Relaxed surfaces of Ba2ThCu4O8 (Cmmm)

Miller indices refer to the conventional cell with roughly a = 3.9 Å, b = 27.6 Å, c = 3.9 Å. A slab's termination, or an adsorbate's site, needn't be the most stable one. Unless it was free, the lattice is the bulk crystal's, which may come from another functional.

A (021) slab (12 Ba, 24 Cu, 48 O and 6 Th atoms), relaxed in r2SCAN:
90
Lattice="7.8977 0 0 -1.9737 14.0843 0 0 0 26.2736" pbc="T T F"
O -0.001 0.94 8.032
O 3.948 0.94 8.032
Cu 1.978 1.514 8.052
Cu 5.927 1.514 8.052
Ba 1.976 9.511 8.536
Ba 5.925 9.511 8.536
O 1.969 3.214 8.894
O 5.918 3.213 8.894
O 0.001 11.791 8.855
O 3.95 11.791 8.855
Cu 1.975 5.04 9
Cu 5.924 5.04 9
O 0.003 5.186 9.184
O 3.952 5.186 9.184
O 1.977 6.931 9.356
O 5.926 6.931 9.356
Th 1.976 13.249 9.401
Th 5.925 13.249 9.401
Cu 0.002 7.006 9.49
Cu 3.951 7.006 9.49
O 0.002 8.852 9.923
O 3.951 8.852 9.923
O 1.974 0.339 9.973
O 5.923 0.339 9.973
Ba -0.003 2.743 10.473
Ba 3.946 2.743 10.473
Cu 0.001 10.969 10.677
Cu 3.95 10.969 10.677
O 1.975 11.153 10.772
O 5.924 11.153 10.772
O 1.975 13.854 11.742
O 5.924 13.854 11.742
Cu 1.974 0.091 11.877
Cu 5.923 0.091 11.877
Ba 1.975 8.211 12.013
Ba 5.924 8.211 12.013
O 1.976 2.075 12.616
O 5.924 2.075 12.616
O 0.001 10.579 12.619
O 3.95 10.579 12.619
Cu 1.971 3.889 12.966
Cu 5.92 3.889 12.966
O -0.002 4.008 13.001
O 3.947 4.008 13.001
Th 1.975 11.912 13.137
Th 5.924 11.912 13.137
O 1.977 5.732 13.272
O 5.926 5.732 13.272
Cu 0.004 5.851 13.308
Cu 3.953 5.851 13.308
O 0 7.665 13.657
O 3.949 7.665 13.657
O 0.001 13.245 13.655
O 3.95 13.245 13.655
Ba 0 1.529 14.261
Ba 3.949 1.529 14.261
Cu 0.001 9.649 14.397
Cu 3.95 9.649 14.397
O 1.975 9.971 14.532
O 5.924 9.971 14.532
O 1.975 12.672 15.502
O 5.924 12.672 15.502
Cu 0 12.855 15.596
Cu 3.949 12.855 15.596
Ba 1.978 6.997 15.801
Ba 5.927 6.997 15.801
O 0.001 9.401 16.301
O 3.95 9.401 16.301
O 1.973 0.888 16.351
O 5.922 0.888 16.351
Cu 1.973 2.734 16.784
Cu 5.922 2.734 16.784
O -0.002 2.809 16.918
O 3.947 2.809 16.918
Th 1.975 10.575 16.872
Th 5.924 10.575 16.872
O 1.972 4.554 17.09
O 5.921 4.554 17.09
Cu 0 4.7 17.274
Cu 3.949 4.7 17.274
O 0.006 6.527 17.379
O 3.955 6.526 17.379
O 0 12.033 17.419
O 3.949 12.033 17.419
Ba -0.001 0.229 17.737
Ba 3.948 0.229 17.737
Cu -0.003 8.226 18.222
Cu 3.946 8.226 18.222
O 1.976 8.8 18.241
O 5.925 8.8 18.241

A (311) slab (20 Ba, 40 Cu, 80 O and 10 Th atoms), relaxed in r2SCAN:
150
Lattice="12.38 0 0 -4.3363 13.5447 0 0 0 28.1297" pbc="T T F"
O 6.886 11.701 7.841
O 5.944 3.986 7.991
O 0.309 12.236 8.069
Cu 7.109 2.659 8.165
Cu 6.256 5.746 8.221
O 6.455 7.517 8.302
Ba 0.249 3.905 8.434
Cu 1.926 11.38 8.398
Ba 8.057 9.378 8.558
O 1.737 9.51 8.703
Cu 5.292 11.252 8.741
Th 8.124 13.27 8.652
Cu 1.948 7.72 8.777
O 1.89 1.348 8.934
O 8.244 1.534 8.974
O 1.871 5.901 8.973
O 3.588 11.846 9.157
O -2.506 11.994 9.189
O 10.401 4.091 9.448
Cu 9.931 2.126 9.509
Cu 10.09 5.892 9.472
O -2.393 7.695 9.497
Ba 3.874 3.869 9.566
Th -0.553 13.412 9.643
O 5.692 9.689 9.824
Cu 5.591 7.813 9.935
Ba -0.582 9.675 9.853
O 11.735 1.492 10.019
O 5.475 1.455 10.206
O 5.576 5.918 10.168
O 7.519 12.289 10.548
O 1.26 12.2 10.635
Th 7.46 0.11 10.711
Cu 1.25 1.801 10.765
O 1.255 4.031 10.758
Cu 1.275 5.891 10.756
O 1.24 7.744 10.818
Ba 7.514 4.03 10.864
O 9.219 9.694 11.116
Ba 3.13 9.885 11.053
Cu -3.064 11.837 11.099
Cu 9.297 7.847 11.251
O 3.052 1.56 11.509
O 9.282 1.676 11.545
O 9.284 5.975 11.503
O -1.229 12.178 11.655
O 4.83 12.405 11.74
O 4.925 7.826 11.78
Cu 4.931 5.95 11.938
Cu 4.941 1.841 12.037
O 4.966 4.092 11.988
Ba -1.234 4.003 12.087
Th 11.031 0.194 12.162
Ba 6.755 9.993 12.279
O 0.55 9.752 12.384
Cu 0.606 11.967 12.377
Cu 0.61 7.925 12.548
O 0.542 1.637 12.639
O 6.799 1.586 12.647
O 0.656 6.048 12.581
O 2.419 12.242 13.046
O -3.691 12.284 12.953
O 8.654 7.844 13.105
Cu 8.615 1.958 13.336
Ba 2.459 4.01 13.275
O 8.625 4.145 13.312
Cu 8.657 5.978 13.252
Th 2.427 0.232 13.444
Cu 4.289 8.053 13.647
O 4.302 9.893 13.6
Ba -1.883 9.952 13.613
Cu 4.284 12.061 13.567
O 4.287 6.175 13.77
O 4.357 1.696 13.938
O 10.471 1.705 14.023
O 6.176 12.355 14.105
O -0.09 12.364 14.19
O -0.02 7.886 14.358
Ba 6.15 4.109 14.517
O -0.036 4.168 14.527
Cu -0.022 6.007 14.481
Cu -0.018 2 14.561
Th 6.176 0.284 14.684
O 8.021 9.916 14.817
Cu 8.032 12.102 14.792
Cu 7.989 8.084 14.877
Ba 1.808 10.05 14.853
O 7.994 6.218 15.021
O 1.848 1.82 15.081
O 7.959 1.775 15.174
O 3.61 8.013 15.547
O 3.725 12.423 15.489
O -2.531 12.475 15.481
Cu 3.657 6.136 15.579
O 3.716 4.309 15.744
Cu 3.661 2.094 15.751
Ba 9.89 4.068 15.849
Th 9.953 0.321 15.966
Ba 5.501 10.059 16.04
O -0.699 9.968 16.14
Cu -0.674 12.219 16.091
Cu -0.664 8.111 16.19
O -0.658 6.235 16.348
O 11.817 1.656 16.388
O 5.496 1.881 16.473
O 7.361 8.087 16.627
O 7.365 12.386 16.583
O 1.215 12.5 16.619
Cu 7.349 6.212 16.878
Cu 7.331 2.223 17.029
O 7.428 4.363 17.011
Ba 1.136 4.176 17.075
O 3.027 6.316 17.31
Ba 9.132 10.031 17.265
Th 1.143 0.407 17.417
Cu 2.991 8.169 17.371
O 3.012 10.029 17.37
Cu 3.017 12.259 17.364
O 3.006 1.861 17.493
O 9.129 1.77 17.581
O -1.208 12.606 17.922
O -1.309 8.142 17.959
O 4.912 12.567 18.109
Cu -1.324 6.248 18.193
Ba 4.849 4.386 18.276
O 10.954 4.371 18.303
Th 4.82 0.649 18.485
O 6.657 6.364 18.635
Cu 6.559 8.167 18.65
Ba 0.393 10.19 18.562
Cu 6.716 11.935 18.62
O 6.248 9.97 18.677
O 6.773 2.066 18.939
O 0.678 2.214 18.971
O 2.396 8.16 19.155
O -3.977 12.528 19.155
O 2.377 12.712 19.193
Cu 11.354 2.808 19.387
O 2.529 4.551 19.424
Cu 2.319 6.341 19.351
Th 8.523 0.789 19.476
Ba 8.588 4.681 19.569
Cu 2.341 2.681 19.729
Ba 4.021 10.154 19.692
O 10.191 6.543 19.826
Cu -1.99 8.314 19.908
Cu -2.843 11.402 19.964
O 3.959 1.828 20.058
O -1.679 10.074 20.136
O 9.761 2.359 20.287

A (153) slab (20 Ba, 40 Cu, 80 O and 10 Th atoms), relaxed in r2SCAN:
150
Lattice="12.4755 0 0 -3.1003 13.8798 0 0 0 28.5093" pbc="T T F"
O 9.901 2.236 7.951
Ba 10.866 4.678 8.126
Cu -0.636 11.911 8.205
O 0.412 13.359 8.455
O 9.018 8.732 8.606
O -1.795 10.694 8.805
Th 11.372 0.999 8.903
O 0.736 2.367 9.037
Cu 8.825 6.998 8.967
Cu -1.66 8.894 8.972
Cu 2.065 12.68 9.174
O 6.99 2.505 9.298
O 8.744 5.219 9.284
Ba 2.51 4.684 9.396
O -1.561 7.059 9.361
Cu 8.815 2.711 9.576
O 0.141 8.852 9.636
Ba 8.213 10.869 9.763
O 3.73 13.28 9.817
O -2.537 13.524 9.767
Cu 0.204 7.027 9.887
Th 2.564 0.912 10.034
Cu 2.019 9.165 10.01
O 1.809 10.978 9.976
O 4.223 2.563 10.23
O 0.138 5.182 10.15
O 2.066 7.246 10.229
O 10.708 2.707 10.346
Cu 5.514 13.021 10.326
Ba 6.411 4.93 10.359
O 7.297 13.771 10.651
Cu 0.093 3.077 10.842
O 3.785 9.126 10.838
Th 6.275 1.335 10.999
O 5.748 11.199 11.013
Cu 3.822 7.27 11.079
O 1.239 13.727 11.108
Ba -0.531 11.171 11.157
Cu 5.647 9.375 11.282
O 3.807 5.43 11.426
O 1.902 2.917 11.522
O 8.252 2.96 11.505
O 5.656 7.515 11.619
Cu 9.377 13.484 11.635
Ba 10.042 5.398 11.658
O 7.465 9.376 11.922
Cu 3.796 3.266 12.002
O 9.336 11.446 12.149
Ba 3.213 11.549 12.089
O 1.921 0.106 12.194
O 8.09 0.194 12.248
Cu 7.535 7.535 12.279
Th 9.962 1.611 12.426
Cu 9.359 9.633 12.597
O -0.564 3.181 12.691
O 5.694 3.178 12.655
O 7.544 5.71 12.663
Ba 1.287 5.66 12.835
Cu 0.673 13.866 12.915
O 9.391 7.8 12.968
Cu 7.566 3.619 13.231
O -1.245 9.695 13.303
O 11.848 0.36 13.358
Ba 6.902 11.796 13.356
O 5.618 0.372 13.459
O 0.63 11.745 13.529
Cu -1.197 7.843 13.584
Th 1.264 1.92 13.681
O 3.213 3.445 13.869
O 9.425 3.459 13.908
Ba 5.09 5.923 13.888
O -1.167 6.016 13.922
Cu 0.656 9.92 13.854
Cu 7.497 0.26 14.066
O 0.695 8.069 14.102
Cu 11.323 3.881 14.444
O 2.55 9.951 14.408
O 3.132 0.696 14.641
O 9.396 0.682 14.602
O 4.412 12.004 14.588
Ba -1.845 12.097 14.623
Cu 2.588 8.1 14.656
Th 5.081 2.22 14.83
Cu 4.442 10.177 14.927
O 2.615 6.275 14.982
O 0.727 3.768 15.052
O 6.972 3.78 15.153
Ba 8.819 6.224 15.154
O 4.489 8.325 15.207
Cu 11.255 0.521 15.28
O 6.329 10.221 15.543
Cu 2.572 4.155 15.595
Ba 1.958 12.36 15.675
O 6.909 0.959 15.82
O 8.176 12.31 15.847
O 0.651 0.962 15.856
Cu 6.362 8.387 15.914
Th 8.858 2.529 16.085
Cu 8.185 10.485 16.231
O 10.731 3.947 16.262
O 4.423 4.034 16.317
Ba 0.032 6.471 16.422
O 6.385 6.575 16.361
Cu 2.549 0.874 16.508
O 8.255 8.645 16.589
Cu 6.343 4.536 16.876
O 10.064 10.506 16.891
Ba 5.678 12.623 16.853
O 4.443 1.223 16.989
O 10.569 1.181 17.005
O -0.563 12.59 17.085
Cu 10.073 8.645 17.228
O 2.005 4.293 17.403
Ba 3.776 6.849 17.354
Cu -0.577 10.75 17.431
Th 0.069 2.805 17.512
O 9.973 6.822 17.497
Cu 6.252 1.064 17.669
O -0.54 8.894 17.672
O 8.423 4.249 17.86
O 8.112 1.433 18.164
Cu 10.206 5 18.184
Ba 9.309 13.091 18.152
O 2.122 1.578 18.28
O 1.178 10.774 18.281
O 3.107 12.838 18.36
Th 3.781 3.229 18.476
O 1.436 7.042 18.534
Cu 1.226 8.855 18.5
Cu 3.041 10.994 18.623
O 5.781 4.496 18.743
O -0.485 4.741 18.694
Ba 7.507 7.151 18.748
Cu 10.005 1.429 18.935
O 3.103 9.168 18.874
O 4.806 10.961 19.149
Ba 0.735 13.336 19.115
O 11.83 1.636 19.212
O 6.976 12.801 19.226
Cu 1.179 5.34 19.336
O 5.609 1.774 19.473
Cu 4.905 9.126 19.538
Cu 6.895 11.023 19.543
Th 7.449 3.142 19.608
O 5.04 7.327 19.705
O 6.703 9.288 19.903
O 2.833 4.662 20.056
Cu 3.881 6.11 20.306
Ba 4.855 13.343 20.385
O 8.919 1.904 20.559
